Relaxed point defects in Ca3AlP3 (P63/m)

Each is one defect in a periodic cell, named by the atoms that it adds and removes. Nearby atoms may have rearranged, and its site needn't be the most stable one. Unless it was free, the lattice is the bulk crystal's, which may come from another functional.

V in place of one Al atom (Al7Ca24P24V, charge +2), relaxed in r2SCAN:
56
Lattice="-8.4406 0 -5.8996 4.2203 7.3098 -5.8996 4.2203 -7.3098 -11.7991" pbc="T T T"
Ca -1.805 -2.179 -19.252
P 0.958 -2.797 -19.18
Ca 2.726 -0.449 -19.204
Ca -0.946 2.537 -19.071
Ca -2.454 -5.262 -16.263
Ca 0.989 -2.591 -16.267
Al 4.213 -2.426 -16.271
P 6.501 -2.267 -16.266
P 2.927 -0.518 -16.263
Ca 5.693 0.442 -16.263
Ca -2.669 0.503 -16.25
P -2.088 -2.319 -16.233
Ca 1.788 2.16 -16.22
P -0.977 2.807 -16.194
V -4.225 -2.421 -15.675
Ca 2.785 -0.475 -13.351
P 1.286 -6.731 -13.28
P -2.301 -4.976 -13.333
Al 0.005 -4.839 -13.309
Ca 3.251 -4.666 -13.346
P 1.001 -2.77 -13.295
P -2.982 0.469 -13.331
P 5.541 0.521 -13.296
P 1.975 2.255 -13.273
Al -4.247 2.411 -13.312
Al 4.254 2.423 -13.299
Ca -0.968 2.558 -13.27
P -3.217 4.448 -13.281
Ca -1.723 -2.101 -13.166
Ca 0.899 -2.547 -10.352
P 3.247 -4.334 -10.334
Al -4.23 -2.423 -10.306
P -1.942 -2.255 -10.292
P 3.046 -0.628 -10.347
P -5.531 -0.539 -10.293
Ca -2.767 0.471 -10.303
Ca 1.764 2.166 -10.346
P -0.995 2.782 -10.345
Ca -3.249 4.683 -10.336
Ca 5.189 4.699 -10.308
Al 0.003 4.852 -10.345
P 2.295 5.037 -10.341
P -1.286 6.746 -10.326
P 1.069 -2.823 -7.429
Ca -1.751 -2.131 -7.366
Ca -5.71 -0.478 -7.367
P -2.946 0.537 -7.375
P -6.531 2.261 -7.366
P 1.911 2.259 -7.41
Al -4.236 2.43 -7.366
Ca -0.996 2.605 -7.395
Ca 2.461 5.167 -7.399
Ca 2.66 -0.43 -7.259
Ca -2.734 0.455 -4.441
Ca 1.745 2.148 -4.43
P -1.014 2.828 -4.449

V in place of one Al atom (Al7Ca24P24V, atomic moments summing to 1.7 μB), relaxed in r2SCAN:
56
Lattice="-8.4406 0 -5.8996 4.2203 7.3098 -5.8996 4.2203 -7.3098 -11.7991" pbc="T T T"
P 0.984 -2.809 -19.169
Ca -1.793 -2.154 -19.177
Ca 2.751 -0.468 -19.164
Ca -2.456 -5.235 -16.221
Ca 1.006 -2.596 -16.219
Al 4.229 -2.439 -16.224
P -1.904 -2.272 -16.23
P 6.515 -2.28 -16.221
P 2.947 -0.538 -16.215
Ca 5.71 0.442 -16.222
Ca -2.724 0.5 -16.229
Ca 1.756 2.141 -16.227
P -1.005 2.821 -16.23
P 1.299 -6.762 -13.273
P -2.295 -5.065 -13.282
Al -0.007 -4.874 -13.283
Ca -5.2 -4.663 -13.295
Ca 3.239 -4.669 -13.261
P 0.959 -2.795 -13.281
Ca -1.81 -2.162 -13.284
P -2.925 0.548 -13.281
P 5.526 0.565 -13.273
P 1.927 2.263 -13.284
Al -4.221 2.441 -13.274
Al 4.214 2.446 -13.28
Ca -0.973 2.601 -13.272
P -3.218 4.504 -13.276
Ca 2.764 -0.467 -13.246
V 4.268 -2.46 -10.389
P 3.187 -4.495 -10.327
Ca 0.927 -2.56 -10.326
Al -4.234 -2.427 -10.324
P -1.951 -2.267 -10.331
P -5.514 -0.531 -10.337
P 2.928 -0.534 -10.329
Ca -2.747 0.461 -10.327
Ca 1.754 2.124 -10.326
P -1.007 2.8 -10.319
Ca -3.247 4.7 -10.321
Ca 5.185 4.725 -10.33
Al 0.003 4.856 -10.318
P 2.285 5.032 -10.319
P -1.283 6.755 -10.32
P 0.974 -2.791 -7.377
Ca -1.783 -2.152 -7.368
Ca -5.699 -0.464 -7.382
Ca 2.751 -0.461 -7.41
P -2.932 0.534 -7.371
P -6.511 2.252 -7.364
P 1.933 2.273 -7.369
Al -4.225 2.43 -7.368
Ca -0.978 2.592 -7.369
Ca 2.463 5.165 -7.37
Ca -2.73 0.45 -4.419
Ca 1.767 2.138 -4.423
P -0.992 2.807 -4.416

V in place of one Al atom (Al7Ca24P24V, charge -2, atomic moments summing to 2.3 μB), loosely relaxed in r2SCAN:
56
Lattice="-8.4406 0 -5.8996 4.2203 7.3098 -5.8996 4.2203 -7.3098 -11.7991" pbc="T T T"
P 0.999 -2.802 -19.177
Ca -1.781 -2.146 -19.167
Ca 2.722 -0.461 -19.16
Ca -2.359 -5.176 -16.23
Ca 0.987 -2.712 -16.222
Al 4.239 -2.448 -16.218
P 6.527 -2.258 -16.223
P -1.9 -2.205 -16.229
P 2.924 -0.569 -16.21
Ca 5.699 0.455 -16.222
Ca -2.81 0.573 -16.215
Ca 1.803 2.152 -16.227
P -0.94 2.799 -16.228
Al -4.228 2.434 -13.563
Al -0.013 -4.872 -13.502
P 1.274 -6.779 -13.284
P -2.306 -5.048 -13.272
Ca -5.2 -4.698 -13.315
P 0.981 -2.801 -13.267
Ca -1.789 -2.147 -13.294
P -2.928 0.532 -13.269
P 5.507 0.539 -13.265
P 1.922 2.287 -13.289
Ca -0.973 2.588 -13.264
P -3.213 4.503 -13.283
Ca 3.244 -4.702 -13.23
Ca 2.736 -0.459 -13.24
Al 4.211 2.436 -13.056
V 4.273 -2.423 -10.419
P 3.235 -4.552 -10.32
Ca 0.953 -2.64 -10.314
Al -4.214 -2.437 -10.325
P -1.928 -2.241 -10.328
P -5.532 -0.564 -10.339
P 2.86 -0.549 -10.316
Ca -2.771 0.47 -10.329
Ca 1.857 2.194 -10.319
P -0.97 2.786 -10.324
Ca -3.246 4.645 -10.328
Ca 5.169 4.604 -10.323
Al -0.013 4.875 -10.324
P 2.256 5.13 -10.323
P -1.354 6.728 -10.329
P 0.987 -2.804 -7.366
Ca -1.768 -2.129 -7.361
Ca -5.718 -0.455 -7.394
Ca 2.731 -0.456 -7.396
P -2.941 0.535 -7.381
P -6.519 2.267 -7.384
P 1.919 2.285 -7.36
Ca -0.974 2.585 -7.38
Ca 2.466 5.174 -7.381
Al -4.23 2.443 -7.086
Ca -2.854 0.549 -4.432
Ca 1.809 2.151 -4.428
P -0.936 2.787 -4.411

V in place of one Al atom (Al7Ca24P24V, charge -4, atomic moments summing to 2.3 μB), relaxed in r2SCAN:
56
Lattice="-8.4406 0 -5.8996 4.2203 7.3098 -5.8996 4.2203 -7.3098 -11.7991" pbc="T T T"
P 0.92 -2.78 -19.183
Ca -1.844 -2.159 -19.197
Ca 2.815 -0.522 -19.153
Al 4.23 -2.438 -16.563
Ca -2.372 -5.189 -16.215
Ca 0.99 -2.688 -16.229
P 6.525 -2.262 -16.234
P -1.918 -2.236 -16.234
P 2.922 -0.546 -16.217
Ca 5.695 0.46 -16.208
Ca -2.789 0.565 -16.23
Ca 1.848 2.159 -16.209
P -0.895 2.795 -16.219
Al -4.226 2.406 -13.748
Al -0.006 -4.855 -13.483
P 1.321 -6.717 -13.278
P -2.295 -5.064 -13.264
Ca -5.215 -4.687 -13.316
Ca 3.244 -4.635 -13.25
P 0.961 -2.765 -13.273
Ca -1.803 -2.157 -13.302
Ca 2.775 -0.444 -13.275
P -2.901 0.516 -13.277
P 5.532 0.543 -13.274
P 1.927 2.284 -13.278
P -3.238 4.489 -13.29
Ca -0.97 2.596 -13.233
Al 4.215 2.424 -12.685
V 4.263 -2.422 -10.491
Ca -3.268 4.642 -10.35
P 3.226 -4.533 -10.32
Ca 0.956 -2.665 -10.288
Al -4.196 -2.435 -10.311
P -1.913 -2.22 -10.323
P -5.514 -0.563 -10.321
P 2.87 -0.587 -10.323
Ca -2.77 0.489 -10.326
Ca 1.857 2.198 -10.325
P -0.993 2.792 -10.312
Ca 5.167 4.587 -10.316
P 2.248 5.149 -10.316
P -1.373 6.734 -10.326
Al -0.02 4.881 -10.127
Ca -5.706 -0.482 -7.383
Ca 2.759 -0.491 -7.376
P -2.931 0.556 -7.38
P -6.541 2.224 -7.389
P 1.937 2.207 -7.372
Ca -0.963 2.701 -7.376
Ca 2.366 5.118 -7.378
P 0.983 -2.802 -7.349
Ca -1.766 -2.147 -7.343
Al -4.25 2.446 -7.112
Ca -2.85 0.558 -4.432
Ca 1.8 2.154 -4.438
P -0.945 2.79 -4.42

V in place of one Al atom (Al7Ca24P24V, charge -3, atomic moments summing to 2.5 μB), loosely relaxed in r2SCAN:
56
Lattice="-8.4406 0 -5.8996 4.2203 7.3098 -5.8996 4.2203 -7.3098 -11.7991" pbc="T T T"
P 0.915 -2.778 -19.18
Ca -1.843 -2.167 -19.199
Ca 2.817 -0.524 -19.169
Al 4.226 -2.434 -16.488
Ca -2.367 -5.188 -16.216
Ca 0.98 -2.682 -16.232
P 6.52 -2.266 -16.236
P -1.922 -2.207 -16.234
P 2.919 -0.542 -16.22
Ca 5.694 0.449 -16.234
Ca -2.81 0.571 -16.233
Ca 1.803 2.147 -16.236
P -0.947 2.803 -16.225
Al -0.009 -4.852 -13.501
Al -4.228 2.419 -13.491
P 1.324 -6.71 -13.283
P -2.3 -5.064 -13.273
Ca -5.198 -4.682 -13.31
Ca 3.241 -4.633 -13.266
P 0.954 -2.759 -13.279
Ca -1.808 -2.162 -13.297
Ca 2.757 -0.458 -13.268
P -2.903 0.532 -13.269
P 5.526 0.556 -13.284
P 1.922 2.283 -13.293
P -3.246 4.499 -13.283
Ca -0.976 2.617 -13.243
Al 4.211 2.439 -13.021
V 4.257 -2.438 -10.447
P 3.207 -4.52 -10.323
Ca 0.942 -2.612 -10.323
Al -4.22 -2.434 -10.314
P -1.937 -2.242 -10.321
P -5.535 -0.565 -10.327
P 2.879 -0.545 -10.335
Ca -2.763 0.48 -10.307
Ca 1.85 2.19 -10.328
P -0.984 2.782 -10.32
Ca 5.15 4.607 -10.317
Ca -3.258 4.666 -10.333
P 2.266 5.121 -10.324
P -1.351 6.738 -10.327
Al -0.012 4.874 -10.059
P 0.975 -2.792 -7.368
Ca -5.698 -0.472 -7.365
Ca 2.764 -0.482 -7.408
P -2.932 0.561 -7.374
P -6.541 2.23 -7.381
P 1.936 2.213 -7.363
Ca -0.974 2.713 -7.378
Ca 2.351 5.135 -7.39
Ca -1.789 -2.129 -7.337
Al -4.251 2.449 -7.118
Ca -2.839 0.55 -4.433
Ca 1.782 2.151 -4.425
P -0.955 2.799 -4.423

V in place of one Al atom (Al7Ca24P24V, charge -1, atomic moments summing to 2 μB), loosely relaxed in r2SCAN:
56
Lattice="-8.4406 0 -5.8996 4.2203 7.3098 -5.8996 4.2203 -7.3098 -11.7991" pbc="T T T"
P 0.993 -2.813 -19.189
Ca -1.79 -2.148 -19.181
Ca 2.754 -0.459 -19.171
Ca -2.726 0.493 -16.26
Ca -2.464 -5.212 -16.216
Ca 1.002 -2.621 -16.219
Al 4.228 -2.442 -16.234
P -1.892 -2.297 -16.241
P 6.514 -2.262 -16.231
P 2.925 -0.57 -16.227
Ca 5.667 0.519 -16.229
Ca 1.857 2.174 -16.239
P -0.975 2.816 -16.244
Al 4.235 2.439 -13.491
P 1.3 -6.786 -13.294
P -2.288 -5.066 -13.277
Ca -5.194 -4.683 -13.326
P 0.971 -2.794 -13.298
Ca -1.796 -2.174 -13.306
Ca 2.757 -0.471 -13.263
P -2.924 0.549 -13.301
P 5.528 0.538 -13.268
P 1.935 2.264 -13.3
Al -4.22 2.44 -13.293
Ca -0.958 2.597 -13.302
P -3.217 4.504 -13.296
Ca 3.232 -4.683 -13.245
Al 0.007 -4.879 -13.098
P -5.526 -0.528 -10.352
Ca 1.752 2.142 -10.361
Ca 5.195 4.706 -10.362
P 3.232 -4.507 -10.336
Ca 0.922 -2.673 -10.341
Al -4.229 -2.421 -10.338
V 4.255 -2.4 -10.337
P -1.957 -2.217 -10.343
P 2.868 -0.528 -10.344
Ca -2.765 0.476 -10.343
P -1.011 2.808 -10.336
Ca -3.254 4.707 -10.335
Al -0.001 4.865 -10.334
P 2.282 5.042 -10.334
P -1.293 6.756 -10.339
P 0.981 -2.785 -7.38
Ca -1.769 -2.157 -7.385
Ca -5.701 -0.461 -7.399
Ca 2.745 -0.473 -7.43
P -2.934 0.535 -7.381
P -6.509 2.25 -7.384
P 1.934 2.273 -7.391
Al -4.226 2.433 -7.384
Ca -0.978 2.591 -7.379
Ca 2.461 5.176 -7.376
Ca -2.743 0.459 -4.414
Ca 1.773 2.149 -4.438
P -0.978 2.791 -4.428

V in place of one Al atom (Al7Ca24P24V, charge +1, atomic moments summing to 0.9 μB), relaxed in r2SCAN:
56
Lattice="-8.4406 0 -5.8996 4.2203 7.3098 -5.8996 4.2203 -7.3098 -11.7991" pbc="T T T"
P 0.97 -2.805 -19.159
Ca -1.793 -2.159 -19.206
Ca 2.749 -0.472 -19.168
Ca -2.447 -5.261 -16.227
Ca 0.999 -2.604 -16.227
Al 4.224 -2.444 -16.238
P -1.99 -2.302 -16.223
P 6.509 -2.278 -16.233
P 2.938 -0.543 -16.224
Ca 5.692 0.434 -16.226
Ca -2.668 0.521 -16.222
Ca 1.762 2.14 -16.218
P -0.997 2.829 -16.212
P 1.304 -6.75 -13.257
P -2.296 -5.058 -13.281
Al -0.008 -4.871 -13.272
Ca 3.241 -4.671 -13.308
P 0.961 -2.788 -13.277
Ca 2.776 -0.474 -13.306
P -2.92 0.532 -13.285
P 5.543 0.562 -13.275
P 1.943 2.24 -13.262
Al -4.215 2.43 -13.28
Al 4.226 2.444 -13.278
Ca -0.971 2.599 -13.256
P -3.222 4.496 -13.273
Ca -5.188 -4.665 -13.24
Ca -1.807 -2.16 -13.235
P 3.212 -4.426 -10.329
Ca 0.882 -2.556 -10.327
Al -4.234 -2.418 -10.302
P -1.953 -2.268 -10.307
P 2.987 -0.563 -10.338
P -5.515 -0.527 -10.315
Ca -2.745 0.468 -10.316
Ca 1.754 2.172 -10.323
P -1.003 2.803 -10.313
Ca -3.249 4.697 -10.319
Ca 5.181 4.729 -10.32
Al 0 4.863 -10.311
P 2.284 5.04 -10.317
P -1.286 6.756 -10.312
V 4.218 -2.43 -10.219
P 0.988 -2.792 -7.391
Ca -1.782 -2.147 -7.354
Ca -5.708 -0.464 -7.37
P -2.939 0.536 -7.367
P 1.939 2.244 -7.388
P -6.523 2.261 -7.36
Al -4.232 2.43 -7.363
Ca -0.98 2.594 -7.372
Ca 2.457 5.158 -7.376
Ca 2.759 -0.469 -7.337
Ca -2.733 0.452 -4.418
Ca 1.764 2.137 -4.426
P -0.999 2.808 -4.426
